Relaxed structures: Fm-3m KBr(100) on Fm-3m NaBr(100)

4 cells of KBr(100) on 5 of NaBr(100), with [01-1] along [01-3]; the film is strained by +0.6% and +0.6% in the plane and +0.1% along its normal. The learned potential PET-MAD placed the film on the substrate, for up to three pairs of terminations. DFT then relaxed up to 6 Å on each side of the interface, with the rest of the substrate held and the rest of the film rigid, and the same atoms of each slab alone.

The interface (59 Br, 24 K and 35 Na atoms), relaxed in r2SCAN+rVV10:
118
Lattice="4.165 8.3299 0 -8.3299 4.165 0 0 0 51.2" pbc="T T F"
Br -2.081 2.077 6.809
Br -6.246 6.242 6.809
Br -2.081 6.242 6.809
Br 2.084 6.242 6.809
Br -2.081 10.407 6.809
Na -4.162 4.162 6.939
Na 0.003 4.162 6.939
Na -4.162 8.327 6.939
Na 0.003 8.327 6.939
Na -4.162 12.492 6.939
Na -2.074 2.085 9.8
Br -4.165 4.162 9.838
Br 0 4.162 9.838
Na -6.239 6.25 9.8
Na -2.074 6.25 9.8
Na 2.091 6.25 9.8
Br -4.165 8.327 9.838
Br 0 8.327 9.838
Na -2.074 10.415 9.8
Br -4.165 12.492 9.838
Na 0 0 12.77
Br -2.083 2.083 12.77
Na -4.165 4.165 12.77
Na 0 4.165 12.77
Br -6.247 6.247 12.77
Br -2.083 6.247 12.77
Br 2.083 6.247 12.77
Na -4.165 8.33 12.77
Na 0 8.33 12.77
Br -2.083 10.412 12.77
Br 0 0 15.715
Na -2.083 2.083 15.715
Br -4.165 4.165 15.715
Br 0 4.165 15.715
Na -6.247 6.247 15.715
Na -2.083 6.247 15.715
Na 2.083 6.247 15.715
Br -4.165 8.33 15.715
Br 0 8.33 15.715
Na -2.083 10.412 15.715
Na 0 0 18.66
Br -2.083 2.083 18.66
Na -4.165 4.165 18.66
Na 0 4.165 18.66
Br -6.247 6.247 18.66
Br -2.083 6.247 18.66
Br 2.083 6.247 18.66
Na -4.165 8.33 18.66
Na 0 8.33 18.66
Br -2.083 10.412 18.66
Na -2.089 2.085 21.587
Br -8.295 4.168 21.571
Br -4.204 4.169 21.587
Br 0 4.199 21.583
Na -2.121 6.243 21.647
Na 2.124 6.245 21.644
Na -6.247 6.289 21.643
Br -0.002 8.29 21.574
Na -2.081 10.375 21.647
Br -4.161 8.327 21.669
Br -2.099 2.08 24.434
Na -8.262 4.216 24.44
Na 0.049 8.245 24.449
Na -4.246 4.128 24.485
Na -0.042 4.231 24.472
Br -6.308 6.332 24.647
Br 2.178 6.302 24.632
Br -2.022 10.336 24.64
Br -2.148 6.183 24.653
Na -4.146 8.328 24.832
Br -4.039 8.329 27.846
K 1.2 3.068 28.028
Br -6.088 4.165 28.005
K -2.93 5.22 28.039
Br 0.127 6.251 28.009
K 3.209 7.264 28.024
K -0.919 9.426 28.017
Br -1.927 2.078 28.146
K -1.948 2.079 31.329
Br 1.194 3.127 31.27
K -6.112 4.164 31.28
Br -2.993 5.221 31.275
K 0.135 6.247 31.281
Br 3.263 7.271 31.265
K -4.03 8.329 31.25
Br -0.923 9.367 31.262
Br -1.943 2.079 34.547
K 1.181 3.121 34.547
Br -6.107 4.162 34.547
K -2.984 5.203 34.547
Br 0.14 6.244 34.547
K 3.264 7.286 34.547
Br -4.025 8.327 34.547
K -0.901 9.368 34.547
K -1.943 2.079 37.824
Br 1.181 3.121 37.824
K -6.107 4.162 37.824
Br -2.984 5.203 37.824
K 0.14 6.244 37.824
Br 3.264 7.286 37.824
K -4.025 8.327 37.824
Br -0.901 9.368 37.824
Br -1.947 2.079 41.096
K 1.193 3.129 41.107
Br -6.112 4.161 41.096
K -2.972 5.211 41.107
Br 0.135 6.244 41.096
K 3.275 7.294 41.107
Br -4.03 8.326 41.096
K -0.89 9.376 41.107
K -1.942 2.079 44.362
Br 1.181 3.12 44.379
K -6.107 4.162 44.362
Br -2.984 5.202 44.379
K 0.14 6.244 44.362
Br 3.263 7.284 44.379
K -4.024 8.327 44.362
Br -0.901 9.367 44.379

The strained slab of Fm-3m KBr(100) alone (24 Br and 24 K atoms), relaxed in r2SCAN+rVV10:
48
Lattice="4.165 8.3299 0 -8.3299 4.165 0 0 0 30.24" pbc="T T F"
Br -1.947 2.092 6.925
Br -6.112 4.176 6.929
Br 0.134 6.258 6.936
Br -4.03 8.339 6.934
K 1.172 3.134 6.952
K -2.989 5.214 6.956
K 3.26 7.295 6.959
K -0.906 9.378 6.96
K -1.933 2.077 10.2
Br 1.185 3.126 10.211
K -6.093 4.16 10.204
Br -2.985 5.205 10.212
K 0.148 6.245 10.2
Br 3.269 7.291 10.216
K -4.019 8.325 10.202
Br -0.895 9.372 10.216
Br -1.939 2.078 13.482
K 1.185 3.119 13.482
Br -6.104 4.161 13.482
K -2.98 5.202 13.482
Br 0.143 6.243 13.482
K 3.267 7.284 13.482
Br -4.022 8.326 13.482
K -0.898 9.367 13.482
K -1.939 2.078 16.76
Br 1.185 3.119 16.76
K -6.104 4.161 16.76
Br -2.98 5.202 16.76
K 0.143 6.243 16.76
Br 3.267 7.284 16.76
K -4.022 8.326 16.76
Br -0.898 9.367 16.76
Br -1.944 2.078 20.032
K 1.196 3.128 20.043
Br -6.109 4.16 20.032
K -2.969 5.21 20.043
Br 0.138 6.243 20.032
K 3.279 7.293 20.043
Br -4.027 8.325 20.032
K -0.886 9.375 20.043
K -1.939 2.078 23.297
Br 1.184 3.118 23.315
K -6.104 4.161 23.297
Br -2.981 5.201 23.315
K 0.144 6.243 23.297
Br 3.267 7.283 23.315
K -4.021 8.326 23.297
Br -0.898 9.366 23.315
